Relaxed structures: Fm-3m LiCl(100) on P4/mmm K2PdCl4(001)

4 cells of LiCl(100) on 1 of K2PdCl4(001), with [01-1] along [100]; the film is strained by −2.5% and −2.5% in the plane and +2.0% along its normal. The learned potential PET-MAD placed the film on the substrate, for up to three pairs of terminations. DFT then relaxed up to 6 Å on each side of the interface, with the rest of the substrate held and the rest of the film rigid, and the same atoms of each slab alone.

The interface (52 Cl, 10 K, 32 Li and 5 Pd atoms), relaxed in r2SCAN+rVV10:
99
Lattice="7.0043 0 0 0 7.0043 0 0 0 53.76" pbc="T T F"
K 0.012 3.504 6.742
Cl 1.639 1.634 8.445
Cl 5.358 1.631 8.425
Cl 5.36 5.363 8.44
Cl 1.641 5.364 8.452
Pd 7.002 7.001 8.482
K 3.504 0.002 10.406
K 7.001 3.503 10.512
Pd 0 0 12.478
Cl 1.637 1.637 12.478
Cl 5.367 1.637 12.478
Cl 1.637 5.367 12.478
Cl 5.367 5.367 12.478
K 3.502 0 14.484
K 0 3.502 14.484
Pd 0 0 16.489
Cl 1.637 1.637 16.489
Cl 5.367 1.637 16.489
Cl 1.637 5.367 16.489
Cl 5.367 5.367 16.489
K 3.502 0 18.495
K 0 3.502 18.495
Pd 0 0 20.5
Cl 1.637 1.637 20.5
Cl 5.367 1.637 20.5
Cl 1.637 5.367 20.5
Cl 5.367 5.367 20.5
K 3.502 7.003 22.473
K 0.003 3.501 22.573
Cl 1.623 1.649 24.532
Cl 5.386 1.649 24.527
Cl 1.623 5.35 24.534
Cl 5.386 5.349 24.529
Pd 0.002 7.001 24.516
K 3.507 7.002 26.125
Cl 0.012 1.735 28.839
Cl 3.514 1.721 28.811
Cl 0.012 5.253 28.84
Cl 3.514 5.268 28.81
Li 1.741 3.494 28.872
Li 5.287 3.494 28.872
Li 1.693 6.996 29.1
Li 5.335 6.996 29.098
Li 0.012 1.768 31.412
Li 3.514 1.756 31.431
Cl 1.77 3.494 31.444
Cl 5.258 3.494 31.444
Li 0.012 5.22 31.412
Li 3.514 5.232 31.429
Cl 1.764 6.996 31.491
Cl 5.264 6.996 31.491
Cl 0.014 1.74 34.052
Cl 3.516 1.74 34.052
Li 1.765 3.491 34.052
Li 5.267 3.491 34.052
Cl 0.014 5.242 34.052
Cl 3.516 5.242 34.052
Li 1.765 6.993 34.052
Li 5.267 6.993 34.052
Li 0.014 1.74 36.644
Li 3.516 1.74 36.644
Cl 1.765 3.491 36.644
Cl 5.267 3.491 36.644
Li 0.014 5.242 36.644
Li 3.516 5.242 36.644
Cl 1.765 6.993 36.644
Cl 5.267 6.993 36.644
Cl 0.014 1.74 39.236
Cl 3.516 1.74 39.236
Li 1.765 3.491 39.236
Li 5.267 3.491 39.236
Cl 0.014 5.242 39.236
Cl 3.516 5.242 39.236
Li 1.765 6.993 39.236
Li 5.267 6.993 39.236
Li 0.014 1.74 41.828
Li 3.516 1.74 41.828
Cl 1.765 3.491 41.828
Cl 5.267 3.491 41.828
Li 0.014 5.242 41.828
Li 3.516 5.242 41.828
Cl 1.765 6.993 41.828
Cl 5.267 6.993 41.828
Cl 0.014 1.738 44.389
Cl 3.516 1.738 44.389
Cl 0.014 5.24 44.389
Cl 3.516 5.24 44.389
Li 1.77 3.495 44.457
Li 5.272 3.495 44.457
Li 1.77 6.997 44.457
Li 5.272 6.997 44.457
Li 0.016 1.741 46.843
Li 3.518 1.741 46.843
Li 0.016 5.243 46.843
Li 3.518 5.243 46.843
Cl 1.767 3.488 47.03
Cl 5.269 3.488 47.03
Cl 1.767 6.99 47.03
Cl 5.269 6.99 47.03

The strained slab of Fm-3m LiCl(100) alone (32 Cl and 32 Li atoms), relaxed in r2SCAN+rVV10:
64
Lattice="7.0043 0 0 0 7.0043 0 0 0 32" pbc="T T F"
Cl 0.015 1.737 6.906
Cl 3.516 1.737 6.906
Cl 0.015 5.241 6.907
Cl 3.517 5.238 6.906
Li 1.769 3.491 7.103
Li 5.262 3.491 7.103
Li 1.76 6.992 7.104
Li 5.268 6.997 7.104
Li 0.015 1.741 9.473
Li 3.517 1.742 9.468
Cl 5.27 3.49 9.55
Li 0.014 5.245 9.469
Li 3.517 5.241 9.467
Cl 1.764 3.49 9.55
Cl 1.769 6.992 9.551
Cl 5.266 6.992 9.552
Cl 0.013 1.741 12.116
Cl 3.515 1.741 12.116
Li 1.764 3.492 12.116
Li 5.267 3.492 12.116
Cl 0.013 5.243 12.116
Cl 3.515 5.243 12.116
Li 1.764 6.994 12.116
Li 5.267 6.994 12.116
Li 0.013 1.741 14.708
Li 3.515 1.741 14.708
Cl 1.764 3.492 14.708
Cl 5.267 3.492 14.708
Li 0.013 5.243 14.708
Li 3.515 5.243 14.708
Cl 1.764 6.994 14.708
Cl 5.267 6.994 14.708
Cl 0.013 1.741 17.3
Cl 3.515 1.741 17.3
Li 1.764 3.492 17.3
Li 5.267 3.492 17.3
Cl 0.013 5.243 17.3
Cl 3.515 5.243 17.3
Li 1.764 6.994 17.3
Li 5.267 6.994 17.3
Li 0.013 1.741 19.892
Li 3.515 1.741 19.892
Cl 1.764 3.492 19.892
Cl 5.267 3.492 19.892
Li 0.013 5.243 19.892
Li 3.515 5.243 19.892
Cl 1.764 6.994 19.892
Cl 5.267 6.994 19.892
Cl 0.014 1.738 22.454
Cl 3.516 1.738 22.454
Li 1.77 3.495 22.521
Li 5.272 3.495 22.521
Cl 0.014 5.241 22.454
Cl 3.516 5.241 22.454
Li 1.77 6.997 22.521
Li 5.272 6.997 22.521
Li 0.015 1.742 24.907
Li 3.518 1.742 24.907
Li 0.015 5.244 24.907
Li 3.518 5.244 24.907
Cl 1.767 3.489 25.094
Cl 5.269 3.489 25.094
Cl 1.767 6.991 25.094
Cl 5.269 6.991 25.094
